Relaxed structures from a DFT study of one Au atom on free-standing monolayer 1H-MoS2 with a vacancy of one Mo and three of its S neighbours (cut from the upper face)

They can include metastable forms and reference structures, such as a clean host or a free molecule. Learned potentials proposed many of the starting structures, and made any amorphous part.

A slab (AuMo26S51, net moment 1 μB), relaxed in r2SCAN+rVV10:
78
Lattice="14.2758 8.2421 0 -14.2758 8.2421 0 0 0 17" pbc="T T F"
S -1.607 4.59 6.914
S 9.485 7.319 6.914
S 11.067 10.081 6.862
Au 1.117 15.825 6.933
S -4.783 4.569 7
S 1.648 4.597 6.963
S 4.769 4.574 7.023
S -9.558 7.316 7.024
S -6.362 7.308 7.023
S -3.187 7.316 7.005
S 0.004 7.32 7.002
S 3.184 7.333 7.021
S 6.334 7.324 7.005
S -11.075 10.048 6.994
S -4.771 10.039 7.021
S -1.589 10.046 7.023
S -7.932 10.063 7.02
S 1.583 10.059 7.02
S 4.754 10.077 7.023
S 7.915 10.079 7
S -3.17 12.737 6.962
S -6.35 12.8 7.001
S 0.025 12.788 6.994
S 3.149 12.841 7.024
S 6.321 12.821 7.028
S 0.111 1.665 7.264
S -1.401 15.533 7.26
Mo -1.593 2.733 8.364
Mo 11.1 8.234 8.363
Mo 1.639 2.815 8.498
Mo -3.171 5.469 8.539
Mo 0.008 5.454 8.519
Mo 7.942 8.233 8.539
Mo 9.54 10.962 8.526
Mo -1.632 13.637 8.497
Mo -4.732 13.729 8.518
Mo -6.354 5.477 8.576
Mo 3.184 5.505 8.578
Mo 6.355 5.496 8.564
Mo -7.945 8.232 8.576
Mo -4.768 8.214 8.579
Mo -1.594 8.211 8.565
Mo 1.588 8.228 8.574
Mo 4.766 8.244 8.579
Mo -11.126 8.26 8.578
Mo -9.511 10.986 8.578
Mo -6.344 10.974 8.573
Mo -3.188 10.954 8.578
Mo -0.006 10.965 8.578
Mo 3.162 10.986 8.576
Mo 6.343 10.986 8.576
Mo 1.548 13.726 8.579
Mo 4.726 13.742 8.579
S 1.383 15.671 9.894
S -1.558 4.458 10.028
S 9.624 7.342 10.027
S 11.272 9.962 9.999
S 3.106 1.855 10.122
S -4.737 4.535 10.102
S 1.56 4.568 10.111
S 4.774 4.58 10.129
S -9.561 7.347 10.131
S -6.359 7.304 10.136
S -3.171 7.278 10.121
S -0.007 7.272 10.102
S 3.179 7.327 10.138
S 6.376 7.328 10.121
S -4.769 10.047 10.138
S -1.592 10.039 10.129
S -7.933 10.066 10.133
S 1.58 10.059 10.134
S 4.759 10.076 10.136
S 7.968 10.056 10.102
S -6.313 12.833 10.101
S -3.188 12.828 10.111
S -0.067 12.846 10.122
S 3.121 12.828 10.131
S 6.329 12.816 10.133

A slab (AuMo26S51, net moment 1 μB), relaxed in r2SCAN+rVV10:
78
Lattice="14.2758 8.2421 0 -14.2758 8.2421 0 0 0 17" pbc="T T F"
Au 0.063 2.671 5.947
S -1.627 4.567 7.842
S 11.068 10.056 7.826
S -4.8 4.544 7.929
S 1.616 4.552 7.875
S 4.752 4.557 7.919
S -9.576 7.302 7.927
S -6.371 7.289 7.933
S -3.203 7.297 7.922
S -0.015 7.302 7.909
S 3.164 7.31 7.928
S 6.317 7.312 7.922
S 9.476 7.316 7.856
S -11.101 10.023 7.878
S -7.938 10.046 7.919
S -4.776 10.035 7.925
S -1.605 10.038 7.931
S 1.568 10.046 7.929
S 4.736 10.064 7.939
S 7.898 10.065 7.936
S -6.356 12.797 7.914
S -3.157 12.764 7.893
S 0.011 12.799 7.899
S 3.117 12.84 7.942
S 0.046 1.669 7.99
S 6.292 12.812 7.957
S -1.343 15.633 8.373
Mo -1.6 2.732 9.322
Mo 11.069 8.21 9.341
Mo 1.605 2.748 9.399
Mo -0.013 5.436 9.427
Mo -1.608 13.646 9.439
Mo -4.747 13.724 9.446
Mo -6.374 5.467 9.498
Mo -3.188 5.456 9.465
Mo 3.158 5.474 9.478
Mo 6.333 5.477 9.472
Mo -7.956 8.218 9.477
Mo -4.783 8.207 9.488
Mo -1.607 8.201 9.473
Mo 1.568 8.209 9.479
Mo 4.74 8.225 9.491
Mo 7.911 8.217 9.473
Mo -11.134 8.266 9.471
Mo 9.519 10.947 9.468
Mo -9.529 10.964 9.466
Mo -6.355 10.965 9.476
Mo -3.197 10.95 9.487
Mo -0.02 10.957 9.483
Mo 3.142 10.974 9.486
Mo 6.316 10.974 9.502
Mo 1.507 13.716 9.488
Mo 4.69 13.743 9.501
S -13.139 7.589 10.305
S 11.242 9.965 10.946
S 3.093 1.831 11.015
S -4.76 4.531 11.031
S -1.571 4.471 10.966
S 1.541 4.521 11.001
S 4.749 4.551 11.028
S -6.375 7.301 11.048
S -3.186 7.277 11.032
S -0.021 7.258 11.011
S 3.151 7.297 11.041
S 6.338 7.303 11.038
S 9.571 7.316 10.982
S -9.598 7.365 11.038
S -4.781 10.043 11.043
S -1.604 10.031 11.037
S 1.561 10.039 11.036
S 7.933 10.044 11.034
S -7.948 10.055 11.026
S -6.335 12.814 11.013
S -3.19 12.819 11.025
S -0.062 12.829 11.049
S 3.064 12.831 11.042
S 4.728 10.059 11.053
S 6.296 12.814 11.053

A slab (AuMo26S51, net moment 1 μB), relaxed in r2SCAN+rVV10:
78
Lattice="14.2758 8.2421 0 -14.2758 8.2421 0 0 0 17" pbc="T T F"
S -1.605 4.612 6.886
S 1.611 4.583 6.931
S 9.517 7.338 6.911
S 11.083 10.071 6.869
S 0.041 1.834 6.956
S -4.784 4.567 6.958
S 4.757 4.569 6.956
S -9.556 7.301 6.979
S -6.351 7.312 6.968
S -3.18 7.331 6.956
S 0.002 7.33 6.958
S 3.173 7.326 6.972
S 6.333 7.327 6.96
S -11.112 9.995 6.954
S -7.931 10.064 6.96
S -4.752 10.067 6.965
S -1.583 10.07 6.982
S 1.58 10.072 6.986
S 4.742 10.081 6.984
S 7.908 10.078 6.969
S -6.333 12.819 6.954
S -3.114 12.806 6.957
S 0.037 12.841 6.976
S 6.305 12.824 6.999
S 3.122 12.864 7.012
S -1.232 15.697 7.512
Mo -1.612 2.761 8.378
Mo 1.574 2.753 8.444
Mo 11.105 8.235 8.401
Mo -6.355 5.485 8.532
Mo -3.177 5.486 8.495
Mo -0.004 5.472 8.486
Mo 3.173 5.484 8.519
Mo 6.347 5.491 8.508
Mo -7.934 8.234 8.52
Mo -4.762 8.234 8.522
Mo -1.59 8.228 8.521
Mo 1.584 8.23 8.53
Mo 4.755 8.238 8.531
Mo 7.93 8.234 8.51
Mo -9.522 10.98 8.508
Mo -6.34 10.985 8.513
Mo -3.175 10.979 8.537
Mo -0.004 10.979 8.547
Mo 3.158 10.99 8.545
Mo 6.332 10.986 8.541
Mo 9.527 10.966 8.499
Mo -4.725 13.745 8.493
Mo -1.57 13.686 8.52
Mo -11.074 8.231 8.575
Mo 1.538 13.725 8.595
Mo 4.717 13.75 8.559
S -12.957 7.524 9.682
Au -0.105 1.264 10.004
S -1.576 4.513 10.012
S 1.551 4.537 10.045
S 9.588 7.337 10.026
S 11.214 9.999 10.012
S 3.119 1.853 10.064
S -4.746 4.552 10.062
S 4.765 4.566 10.068
S -6.346 7.32 10.081
S -3.174 7.3 10.071
S -0.008 7.289 10.066
S 3.17 7.307 10.084
S 6.357 7.317 10.074
S -9.523 7.361 10.113
S -1.594 10.049 10.091
S -7.934 10.078 10.065
S -4.767 10.065 10.082
S 1.577 10.053 10.095
S 4.75 10.065 10.098
S 7.949 10.058 10.071
S -6.322 12.832 10.05
S -3.176 12.843 10.081
S -0.05 12.83 10.131
S 3.107 12.823 10.12
S 6.33 12.82 10.097

A slab (AuMo26S51, net moment 1 μB), relaxed in r2SCAN+rVV10:
78
Lattice="14.2758 8.2421 0 -14.2758 8.2421 0 0 0 17" pbc="T T F"
S 0.038 1.857 6.821
S -1.616 4.588 6.886
S 1.622 4.603 6.898
S 9.512 7.343 6.918
S 11.065 10.087 6.877
S -3.153 12.791 6.94
S -4.786 4.576 6.992
S 4.76 4.565 6.977
S -9.591 7.3 7.048
S -6.371 7.316 7.019
S -3.188 7.328 6.979
S -0.001 7.347 6.954
S 3.181 7.341 6.981
S 6.342 7.336 6.985
S -11.095 9.977 6.99
S -7.941 10.055 7.002
S -4.766 10.063 6.993
S -1.581 10.086 6.983
S 1.59 10.096 6.995
S 4.753 10.098 7.015
S 7.917 10.086 6.999
S -6.348 12.813 6.975
S 6.315 12.833 7.047
S 0.082 12.873 6.988
S 3.154 12.893 7.039
S -1.452 15.577 7.059
Mo -1.582 2.731 8.363
Mo 1.552 2.776 8.397
Mo 11.124 8.257 8.4
Au -13.972 8.371 8.377
Mo -4.739 2.734 8.528
Mo 4.742 2.739 8.541
Mo -3.163 5.476 8.514
Mo -0.002 5.471 8.465
Mo 3.165 5.487 8.518
Mo 6.344 5.496 8.53
Mo -1.589 8.24 8.524
Mo 1.583 8.244 8.532
Mo 7.949 8.239 8.532
Mo -6.348 10.987 8.545
Mo -3.174 10.993 8.541
Mo -0.003 11.005 8.545
Mo -4.732 13.749 8.5
Mo -1.605 13.722 8.46
Mo -6.348 5.489 8.577
Mo -11.114 8.203 8.643
Mo -7.953 8.239 8.579
Mo -4.762 8.236 8.554
Mo 4.759 8.246 8.551
Mo 3.16 11.009 8.57
Mo 6.344 10.989 8.579
Mo 4.729 13.749 8.616
Mo 1.591 13.761 8.629
S -3.022 1.765 10.007
S -1.535 4.476 10.005
S 1.527 4.519 10.025
S 9.623 7.342 10.033
S 3.069 1.875 10.075
S -4.723 4.555 10.098
S 4.748 4.58 10.085
S 7.953 4.6 10.073
S -6.341 7.328 10.125
S -3.156 7.3 10.086
S -0.007 7.286 10.056
S 3.159 7.31 10.089
S 6.363 7.323 10.093
S -7.946 10.089 10.109
S -4.756 10.078 10.103
S -1.587 10.069 10.091
S 1.564 10.07 10.101
S 4.749 10.067 10.122
S 7.967 10.057 10.104
S 6.348 12.814 10.147
S -3.162 12.87 10.068
S -0.08 12.879 10.101
S 1.467 15.617 10.138
S -9.529 7.354 10.179
S 3.121 12.816 10.166

A slab (AuMo26S51, net moment 1 μB), relaxed in r2SCAN+rVV10:
78
Lattice="14.2758 8.2421 0 -14.2758 8.2421 0 0 0 17" pbc="T T F"
S 0.014 1.959 6.836
S -1.717 15.479 6.8
S 11.052 10.1 6.931
S -1.614 4.633 6.978
S 1.627 4.616 6.985
S -9.467 7.338 6.992
S 9.453 7.324 6.975
S -11.049 10.103 6.953
S -3.185 12.768 6.982
S 0.003 12.761 6.951
S 3.188 12.774 6.992
S -7.919 4.573 7.07
S -4.767 4.589 7.066
S 4.775 4.579 7.074
S -6.329 7.329 7.089
S -3.175 7.34 7.087
S 0.007 7.344 7.07
S 3.182 7.332 7.09
S 6.33 7.323 7.086
S -12.756 7.366 7.095
S -7.915 10.078 7.08
S -4.758 10.063 7.09
S -1.577 10.06 7.073
S 1.591 10.06 7.08
S 4.764 10.06 7.089
S 7.918 10.078 7.064
S -6.358 12.806 7.069
Mo 1.587 2.735 8.425
Mo -1.573 2.753 8.423
Mo -11.084 8.246 8.446
Mo 11.105 8.228 8.419
Au 13.962 8.393 8.388
Mo -1.572 13.748 8.418
Mo 1.592 13.722 8.446
Mo -4.739 2.736 8.59
Mo -9.542 5.51 8.581
Mo -6.341 5.494 8.635
Mo -3.165 5.484 8.613
Mo 0.006 5.463 8.569
Mo 3.171 5.478 8.619
Mo 6.351 5.491 8.639
Mo -7.936 8.238 8.626
Mo -1.579 8.24 8.639
Mo 1.59 8.237 8.642
Mo 7.943 8.243 8.611
Mo -9.529 10.979 8.609
Mo -6.337 10.99 8.642
Mo -3.157 11 8.617
Mo 0.003 11.007 8.608
Mo 3.174 10.999 8.626
Mo 6.347 10.988 8.635
Mo -4.729 13.749 8.565
Mo -4.753 8.243 8.655
Mo 4.761 8.239 8.655
S -3.026 1.746 10.044
S -1.538 4.463 10.091
S 1.544 4.455 10.098
S -9.619 7.341 10.117
S 9.643 7.344 10.086
S -11.245 9.988 10.078
S -3.082 12.924 10.091
S 3.109 12.905 10.116
S 0.002 12.989 10.076
S -4.736 4.549 10.173
S -7.962 4.598 10.167
S 4.747 4.554 10.183
S -6.359 7.324 10.199
S -3.156 7.303 10.195
S 0.004 7.278 10.171
S 3.165 7.299 10.2
S 6.373 7.326 10.195
S -7.953 10.069 10.184
S -4.737 10.096 10.199
S -1.57 10.098 10.182
S 1.579 10.099 10.183
S 4.754 10.089 10.199
S 7.967 10.07 10.173
S -6.298 12.844 10.17

A slab (AuMo26S51, net moment 1 μB), relaxed in r2SCAN+rVV10:
78
Lattice="14.2758 8.2421 0 -14.2758 8.2421 0 0 0 17" pbc="T T F"
Au -2.249 15.096 5.946
S -3.155 1.855 7.828
S 9.528 7.353 7.844
S -4.748 4.596 7.938
S -1.578 4.604 7.858
S 1.663 4.579 7.895
S 4.8 4.597 7.932
S -9.542 7.349 7.943
S -6.328 7.335 7.94
S -3.154 7.342 7.923
S 0.035 7.332 7.915
S 3.217 7.345 7.927
S 6.375 7.351 7.923
S -11.059 10.06 7.9
S -7.896 10.088 7.929
S -4.729 10.074 7.929
S -1.551 10.075 7.92
S 1.627 10.077 7.92
S 4.798 10.099 7.934
S 7.961 10.111 7.931
S -6.311 12.831 7.91
S -3.115 12.794 7.876
S 0.065 12.829 7.879
S 3.184 12.868 7.929
S -7.93 4.613 7.959
S -1.402 15.595 7.997
S 0.085 1.573 8.374
Mo -1.556 2.778 9.343
Mo 11.129 8.247 9.325
Mo 1.674 2.796 9.44
Mo 0.037 5.476 9.447
Mo -1.558 13.704 9.401
Mo -4.694 13.762 9.429
Mo -4.701 2.752 9.47
Mo -9.537 5.536 9.502
Mo -6.326 5.512 9.503
Mo -3.141 5.509 9.474
Mo 3.214 5.519 9.488
Mo 6.39 5.517 9.474
Mo -1.557 8.245 9.473
Mo 1.622 8.248 9.477
Mo -11.105 8.306 9.489
Mo -7.913 8.261 9.487
Mo -4.733 8.251 9.492
Mo 4.796 8.265 9.489
Mo 7.976 8.259 9.467
Mo -9.479 11.007 9.484
Mo -6.305 11.006 9.479
Mo -3.141 10.997 9.479
Mo 0.036 10.997 9.467
Mo 3.201 11.007 9.478
Mo 6.374 11.012 9.5
Mo 1.57 13.736 9.473
S 1.154 15.81 10.306
S -2.99 1.751 10.949
S -1.53 4.522 10.983
S -4.712 4.576 11.035
S 1.599 4.579 11.026
S 4.807 4.6 11.038
S -3.136 7.328 11.039
S 0.03 7.306 11.014
S 3.208 7.345 11.044
S 6.4 7.347 11.033
S -9.56 7.399 11.043
S 9.637 7.351 10.968
S -7.894 10.097 11.037
S -4.724 10.091 11.042
S -1.547 10.08 11.028
S 1.614 10.082 11.027
S 4.785 10.097 11.049
S 7.991 10.083 11.032
S -6.277 12.857 11.011
S -3.125 12.873 11.002
S -0.019 12.874 11.017
S 3.119 12.856 11.039
S 3.155 1.865 11.051
S -7.93 4.609 11.054
S -6.328 7.345 11.054
